Relaxed surfaces of LaLuO2 (R-3m)

Miller indices refer to the conventional cell with roughly a = 3.4 Å, c = 17.9 Å. A slab's termination, or an adsorbate's site, needn't be the most stable one. Unless it was free, the lattice is the bulk crystal's, which may come from another functional.

A (0001) slab (9 La, 9 Lu and 18 O atoms), relaxed in r2SCAN with the first 15 atoms held:
36
Lattice="3.3963 0 0 1.6982 8.824 0 0 0 33.7148" pbc="T T F"
La 3.396 1.961 13.845
La 1.698 4.902 13.845
La 3.396 7.844 13.845
O 1.698 0.98 15.73
O 3.396 3.922 15.73
O 1.698 6.863 15.73
Lu 0 0 16.857
Lu 1.698 2.941 16.857
Lu 3.396 5.883 16.857
O 3.396 1.961 17.985
O 1.698 4.902 17.985
O 3.396 7.844 17.985
La 1.698 0.98 19.87
La 3.396 3.922 19.87
La 1.698 6.863 19.87
La 3.396 5.838 7.807
La 3.396 0.252 7.919
O 1.698 4.952 9.666
O 3.396 7.912 9.669
O 3.396 1.863 9.847
Lu 3.396 3.895 10.73
Lu 1.698 6.879 10.774
Lu 1.698 0.991 10.919
O 3.396 5.88 11.928
O 1.698 2.997 11.963
O 1.698 8.772 12.031
O 3.396 0.044 21.685
O 3.396 5.86 21.717
O 1.698 2.912 21.763
Lu 3.396 7.826 22.75
Lu 3.396 1.996 22.971
Lu 1.698 4.891 23.062
O 3.396 3.908 23.893
O 1.698 6.977 23.925
O 1.698 0.865 24.05
La 1.698 8.51 25.7
